Relaxed structures: Pnma CaSnO3(010) on Fd-3m Co3O4(100)

1 cell of CaSnO3(010) on 1 of Co3O4(100), with [001] along [011]; the film is strained by +3.0% and −0.2% in the plane and −0.8% along its normal. The learned potential PET-MAD placed the film on the substrate, for up to three pairs of terminations. DFT then relaxed up to 6 Å on each side of the interface, with the rest of the substrate held and the rest of the film rigid, and the same atoms of each slab alone.

The interface (10 Ca, 33 Co, 74 O and 10 Sn atoms), relaxed in r2SCAN+rVV10:
127
Lattice="5.6737 0 0 0 5.6737 0 0 0 56" pbc="T T F"
O 4.109 0 7.092
Co 2.837 1.418 7.195
O 1.564 2.837 7.299
Co 0 0 8.198
O 2.837 1.564 9.098
O 2.837 4.109 9.098
Co 1.418 2.837 9.201
Co 4.255 2.837 9.201
O 0 1.564 9.305
O 0 4.109 9.305
Co 2.837 0 10.204
O 1.272 2.837 11.104
O 4.401 2.837 11.104
Co 0 1.418 11.207
Co 0 4.255 11.207
O 1.272 0 11.311
O 4.401 0 11.311
Co 2.837 2.837 12.21
O 0 1.272 13.11
O 0 4.401 13.11
Co 1.418 0 13.213
Co 4.255 0 13.213
O 2.837 1.272 13.317
O 2.837 4.401 13.317
Co 0 2.837 14.216
O 1.564 0 15.116
O 4.109 0 15.116
Co 2.837 1.418 15.219
Co 2.837 4.255 15.219
O 1.564 2.837 15.322
O 4.109 2.837 15.322
Co 0 0 16.222
O 2.837 1.564 17.122
O 2.837 4.109 17.122
Co 1.418 2.837 17.225
Co 4.255 2.837 17.225
O 0 1.564 17.328
O 0 4.109 17.328
Co 2.837 0 18.228
O 1.272 2.837 19.128
O 4.401 2.837 19.128
Co 0 1.418 19.231
Co 0 4.255 19.231
O 1.272 0 19.334
O 4.401 0 19.334
Co 2.837 2.837 20.234
O 0 1.272 21.134
O 0 4.401 21.134
Co 1.418 0 21.237
Co 4.255 0 21.237
O 2.837 1.272 21.34
O 2.837 4.401 21.34
Co 0 2.837 22.24
O 1.564 0 23.14
O 4.109 0 23.14
Co 2.837 1.418 23.243
Co 2.837 4.255 23.243
O 1.564 2.837 23.346
O 4.109 2.837 23.346
Co 0.002 5.661 24.255
O 2.834 1.571 25.128
O 2.832 4.101 25.134
Co 4.239 2.838 25.248
O 0.004 1.597 25.303
Co 1.426 2.834 25.253
O 5.671 4.077 25.341
Co 2.896 0.007 26.235
O 4.502 5.665 27.1
Co 5.632 1.398 27.179
O 1.269 2.819 27.19
O 4.354 2.836 27.202
Co 5.657 4.247 27.217
O 1.268 5.669 27.214
Co 2.754 2.727 28.477
Co 1.501 0.015 29.039
O 3.063 0.912 29.014
O 0.155 4.489 29.069
O 2.222 2.935 30.44
O 1.541 0.036 30.819
Sn 3.347 1.105 31.041
Sn 0.429 3.89 31.011
O 4.941 2.316 31.425
O 4.516 5.189 31.554
O 2.686 1.395 32.945
Ca 3.359 3.715 32.934
O 1.055 4.112 32.948
Ca 0.389 0.821 32.957
O 4.973 2.27 34.479
O 4.422 5.105 34.501
Sn 3.283 1.129 34.898
Sn 0.447 3.947 34.899
O 2.13 2.794 35.344
O 1.583 5.646 35.284
O 3.878 0.893 36.846
Ca 0.506 1.396 36.845
O 5.529 3.743 36.846
Ca 3.218 4.228 36.845
O 2.143 2.805 38.382
O 1.588 5.644 38.386
Sn 3.285 1.118 38.8
Sn 0.449 3.955 38.802
O 4.981 2.269 39.217
O 4.427 5.106 39.222
Ca 0.389 0.843 40.757
O 2.692 1.343 40.757
Ca 3.353 3.679 40.757
O 1.042 4.171 40.758
O 4.979 2.269 42.296
O 4.424 5.103 42.294
Sn 3.284 1.117 42.714
Sn 0.448 3.955 42.713
O 2.144 2.805 43.134
O 1.588 5.642 43.129
Ca 0.504 1.402 44.647
Ca 3.232 4.235 44.645
O 3.88 0.894 44.665
O 5.529 3.733 44.666
O 1.55 0.013 46.206
O 2.183 2.848 46.207
Sn 3.309 1.105 46.624
Sn 0.425 3.945 46.625
O 5.038 2.21 47.006
O 4.369 5.045 47.008
Ca 0.623 0.793 48.348
Ca 3.108 3.628 48.344
O 2.785 1.36 48.56
O 0.947 4.198 48.56

The strained slab of Pnma CaSnO3(010) alone (10 Ca, 30 O and 10 Sn atoms), relaxed in r2SCAN+rVV10:
50
Lattice="5.6737 0 0 0 5.6737 0 0 0 32" pbc="T T F"
O 1.101 0.245 7.05
O 1.779 3.081 7.05
Sn 2.763 1.338 7.433
Sn 0.117 4.176 7.432
O 4.46 2.634 7.741
O 4.094 5.47 7.74
Ca 5.599 1.112 9.266
Ca 2.953 3.948 9.265
O 2.259 1.583 9.366
O 0.621 4.419 9.366
O 4.54 2.535 10.845
O 4.013 5.372 10.84
Sn 2.857 1.371 11.306
Sn 0.021 4.209 11.305
O 1.179 0.2 11.737
O 1.699 3.035 11.737
O 3.453 1.136 13.247
Ca 0.08 1.639 13.247
O 5.103 3.985 13.247
Ca 2.793 4.47 13.247
O 1.162 0.213 14.787
O 1.717 3.048 14.784
Sn 2.859 1.361 15.202
Sn 0.023 4.198 15.204
O 4.555 2.512 15.619
O 4.002 5.348 15.624
Ca 5.637 1.086 17.159
O 2.266 1.585 17.158
Ca 2.928 3.922 17.159
O 0.616 4.413 17.159
O 4.553 2.512 18.697
O 3.998 5.346 18.696
Sn 2.859 1.359 19.115
Sn 0.022 4.198 19.114
O 1.162 0.211 19.53
O 1.718 3.047 19.535
Ca 0.078 1.645 21.048
Ca 2.806 4.478 21.047
O 3.454 1.136 21.067
O 5.103 3.976 21.067
O 1.124 0.255 22.608
O 1.757 3.091 22.609
Sn 2.883 1.348 23.026
Sn 5.673 4.187 23.027
O 4.613 2.453 23.407
O 3.943 5.287 23.409
Ca 0.198 1.035 24.75
Ca 2.682 3.871 24.746
O 2.36 1.603 24.961
O 0.521 4.441 24.962

The interface (10 Ca, 33 Co, 74 O and 10 Sn atoms), relaxed in r2SCAN+rVV10:
127
Lattice="5.6737 0 0 0 5.6737 0 0 0 56" pbc="T T F"
O 4.109 0 7.133
Co 2.837 1.418 7.236
O 1.564 2.837 7.34
Co 0 0 8.239
O 2.837 1.564 9.139
O 2.837 4.109 9.139
Co 1.418 2.837 9.242
Co 4.255 2.837 9.242
O 0 1.564 9.346
O 0 4.109 9.346
Co 2.837 0 10.245
O 1.272 2.837 11.145
O 4.401 2.837 11.145
Co 0 1.418 11.248
Co 0 4.255 11.248
O 1.272 0 11.352
O 4.401 0 11.352
Co 2.837 2.837 12.251
O 0 1.272 13.151
O 0 4.401 13.151
Co 1.418 0 13.254
Co 4.255 0 13.254
O 2.837 1.272 13.358
O 2.837 4.401 13.358
Co 0 2.837 14.257
O 1.564 0 15.157
O 4.109 0 15.157
Co 2.837 1.418 15.26
Co 2.837 4.255 15.26
O 1.564 2.837 15.363
O 4.109 2.837 15.363
Co 0 0 16.263
O 2.837 1.564 17.163
O 2.837 4.109 17.163
Co 1.418 2.837 17.266
Co 4.255 2.837 17.266
O 0 1.564 17.369
O 0 4.109 17.369
Co 2.837 0 18.269
O 1.272 2.837 19.169
O 4.401 2.837 19.169
Co 0 1.418 19.272
Co 0 4.255 19.272
O 1.272 0 19.375
O 4.401 0 19.375
Co 2.837 2.837 20.275
O 0 1.272 21.175
O 0 4.401 21.175
Co 1.418 0 21.278
Co 4.255 0 21.278
O 2.837 1.272 21.381
O 2.837 4.401 21.381
Co 0 2.837 22.281
O 1.564 0 23.181
O 4.109 0 23.181
Co 2.837 1.418 23.284
Co 2.837 4.255 23.284
O 1.564 2.837 23.387
O 4.109 2.837 23.387
Co 5.67 5.659 24.282
O 2.841 1.559 25.185
O 2.842 4.104 25.185
Co 1.429 2.837 25.289
Co 4.258 2.833 25.282
O 0.012 1.58 25.356
O 0.003 4.096 25.378
Co 2.887 5.661 26.331
Co 0.002 1.386 27.24
O 1.308 2.831 27.194
O 4.407 2.822 27.196
Co 5.667 4.253 27.305
O 1.265 0.013 27.391
O 4.457 0.018 27.357
Co 2.896 2.536 28.299
O 0.153 4.281 29.109
Co 1.338 5.564 29.277
O 2.311 1.341 29.537
O 4.21 3.166 30.866
O 1.648 4.957 30.942
Ca 3.938 5.408 30.874
Ca 0.874 2.759 30.984
O 5.242 0.968 32.328
O 2.288 1.638 32.537
Sn 4.043 2.683 32.795
Sn 1.269 5.568 32.876
O 0.109 3.845 33.185
O 2.946 4.433 33.28
O 0.986 0.464 34.806
O 3.89 2.109 34.767
Ca 1.52 2.763 34.762
Ca 4.357 5.467 34.805
O 0.096 3.834 36.317
O 2.931 4.388 36.314
Sn 4.081 2.695 36.734
Sn 1.244 5.531 36.732
O 2.395 1.553 37.149
O 5.231 1 37.154
Ca 0.969 2.635 38.689
O 4.297 3.288 38.689
O 1.468 4.937 38.688
Ca 3.805 5.599 38.689
O 5.229 0.996 40.226
O 2.396 1.551 40.227
Sn 4.081 2.693 40.644
Sn 1.243 5.53 40.645
O 0.094 3.834 41.06
O 2.931 4.39 41.065
O 1.019 0.451 42.601
O 3.869 2.101 42.601
Ca 1.522 2.752 42.6
Ca 4.354 5.464 42.601
O 0.096 3.834 44.141
O 2.931 4.388 44.138
Sn 4.089 2.692 44.552
Sn 1.25 5.531 44.551
O 5.24 0.999 45.003
O 2.403 1.551 44.996
O 4.303 3.287 46.492
O 1.466 4.938 46.492
Ca 0.99 2.612 46.585
Ca 3.827 5.612 46.587
O 5.341 1.085 48.11
O 2.508 1.462 48.107
Sn 4.052 2.784 48.431
Sn 1.215 5.44 48.432
O 0.126 3.765 48.81
O 2.961 4.457 48.814

The strained slab of Pnma CaSnO3(010) alone (10 Ca, 30 O and 10 Sn atoms), relaxed in r2SCAN+rVV10:
50
Lattice="5.6737 0 0 0 5.6737 0 0 0 32" pbc="T T F"
O 4.445 3.31 7.042
O 1.608 5.136 7.042
Ca 1.031 2.981 7.261
Ca 3.867 5.464 7.261
O 5.289 1.053 8.592
O 2.452 1.72 8.593
Sn 4.183 2.781 8.971
Sn 1.346 5.665 8.971
O 0.246 3.911 9.395
O 3.083 4.536 9.394
O 1.135 0.559 10.934
O 3.974 2.214 10.935
Ca 4.48 5.584 10.949
Ca 1.644 2.862 10.95
O 0.213 3.945 12.468
O 3.048 4.5 12.464
Sn 4.198 2.806 12.884
Sn 1.361 5.642 12.883
O 5.348 1.111 13.305
O 2.512 1.664 13.3
Ca 3.922 0.037 14.839
Ca 1.086 2.746 14.839
O 4.413 3.399 14.84
O 1.585 5.049 14.839
O 5.345 1.107 16.377
O 2.512 1.662 16.378
Sn 4.198 2.805 16.795
Sn 1.359 5.641 16.796
O 0.211 3.945 17.211
O 3.047 4.501 17.216
O 1.136 0.562 18.752
O 3.985 2.212 18.752
Ca 1.639 2.863 18.751
Ca 4.47 5.575 18.751
O 0.213 3.945 20.292
O 3.048 4.5 20.288
Sn 4.206 2.803 20.703
Sn 1.367 5.642 20.702
O 2.52 1.662 21.147
O 5.357 1.111 21.153
O 4.42 3.398 22.642
O 1.583 5.049 22.643
Ca 3.944 0.049 22.738
Ca 1.107 2.723 22.735
O 5.458 1.196 24.26
O 2.625 1.573 24.258
Sn 4.169 2.895 24.582
Sn 1.331 5.551 24.582
O 0.242 3.876 24.961
O 3.078 4.568 24.965
